Relaxed surfaces of Ga2MgGeO6 (R3)

Miller indices refer to the conventional cell with roughly a = 5.0 Å, c = 13.6 Å. A slab's termination, or an adsorbate's site, needn't be the most stable one. Unless it was free, the lattice is the bulk crystal's, which may come from another functional.

A (11-20) slab (10 Ga, 5 Ge, 5 Mg and 30 O atoms), relaxed in r2SCAN+rVV10 with the first 16 atoms held:
50
Lattice="5.3096 0 0 0.6656 7.2392 0 0 0 26.2118" pbc="T T F"
O 3.535 0.642 11.269
O 2.126 2.838 11.49
O 5.715 5.521 11.603
O 3.179 5.473 12.126
O 4.819 2.917 12.34
O 0.911 0.732 12.38
Mg 4.236 1.014 13.109
Ge 1.294 2.533 13.109
Ga 4.637 4.678 13.109
Ga 1.69 6.193 13.109
O 1.213 4.262 13.752
O 5.114 6.458 13.973
O 2.727 1.901 14.086
O 0.191 1.853 14.608
O 2.497 6.536 14.823
O 3.898 4.351 14.863
O 3.357 5.688 7.177
O 0.791 0.729 7.433
O 4.778 2.89 7.412
Mg 4.129 0.936 8.002
Ga 4.516 4.63 8.111
Ga 1.928 6.285 8.119
Ge 1.027 2.421 8.237
O 1.211 4.28 8.583
O 2.634 1.877 9.012
O 5.159 6.435 8.994
O 5.457 1.841 9.756
O 3.882 4.329 9.909
O 2.516 6.528 9.902
Mg 1.883 4.635 10.554
Ge 4.303 6.147 10.604
Ga 1.653 1.037 10.653
Ga 3.972 2.575 10.663
Mg 1.956 4.626 15.545
Ga 1.655 1.066 15.586
Ge 4.284 6.167 15.576
Ga 4.054 2.569 15.668
O 3.532 0.641 16.247
O 2.17 2.859 16.396
O 5.726 5.465 16.463
O 3.194 5.498 17.18
O 0.86 0.764 17.308
O 4.797 2.894 17.483
Ge 1.47 2.583 18.05
Ga 1.586 6.209 17.952
Ga 4.78 4.76 18.075
Mg 4.067 0.961 18.203
O 1.237 4.241 18.699
O 5.276 6.426 18.875
O 2.553 1.773 19.089

A (11-20) slab (16 Ga, 8 Ge, 8 Mg and 48 O atoms), relaxed in r2SCAN+rVV10 with the first 26 atoms held:
80
Lattice="5.3096 0 0 0.6656 7.2392 0 0 0 33.6602" pbc="T T F"
O 1.213 4.262 13.752
O 5.114 6.458 13.973
O 2.727 1.901 14.086
O 0.191 1.853 14.608
O 2.497 6.536 14.823
O 3.898 4.351 14.863
Ga 1.65 1.058 15.592
Ga 4.012 2.574 15.592
Mg 1.914 4.634 15.592
Ge 4.281 6.153 15.592
O 3.535 0.642 16.235
O 2.126 2.838 16.456
O 5.715 5.521 16.569
O 3.179 5.473 17.091
O 0.911 0.732 17.345
O 4.819 2.917 17.306
Mg 4.236 1.014 18.075
Ge 1.294 2.533 18.075
Ga 4.637 4.678 18.075
Ga 1.69 6.193 18.075
O 1.213 4.262 18.718
O 5.114 6.458 18.939
O 2.727 1.901 19.052
O 0.191 1.853 19.574
O 3.898 4.351 19.828
O 2.497 6.536 19.789
O 3.363 5.708 7.181
O 0.767 0.725 7.425
O 4.765 2.892 7.406
Mg 4.108 0.93 7.993
Ga 4.513 4.633 8.108
Ga 1.921 6.29 8.115
Ge 1.012 2.417 8.229
O 1.202 4.286 8.565
O 2.614 1.875 8.993
O 5.157 6.442 8.999
O 5.442 1.845 9.755
O 3.879 4.33 9.905
O 2.511 6.531 9.9
Mg 1.879 4.637 10.531
Ge 4.303 6.153 10.602
Ga 1.637 1.04 10.652
Ga 3.967 2.583 10.674
O 3.517 0.658 11.261
O 2.108 2.844 11.462
O 5.722 5.514 11.591
O 3.188 5.47 12.121
O 0.906 0.729 12.395
O 4.811 2.92 12.364
Mg 4.236 1.007 13.115
Ge 1.286 2.536 13.114
Ga 4.632 4.687 13.109
Ga 1.704 6.177 13.101
Ga 4.008 2.577 20.548
Ga 1.65 1.052 20.563
Mg 1.907 4.654 20.565
Ge 4.288 6.151 20.555
O 3.54 0.645 21.182
O 2.129 2.848 21.406
O 5.699 5.508 21.526
O 3.169 5.489 22.08
O 0.932 0.724 22.341
O 4.836 2.903 22.278
Mg 4.286 1.004 22.987
Ge 1.311 2.551 23.024
Ga 4.644 4.682 23.031
Ga 1.74 6.186 23.149
O 1.216 4.264 23.701
O 5.167 6.479 23.848
O 2.753 1.85 23.912
O 0.224 1.883 24.639
O 3.854 4.384 24.753
O 2.485 6.513 24.957
Ga 3.926 2.592 25.403
Ga 1.808 1.148 25.532
Ge 4.462 6.202 25.501
Mg 1.748 4.576 25.664
O 3.576 0.625 26.147
O 2.309 2.809 26.332
O 5.537 5.383 26.542
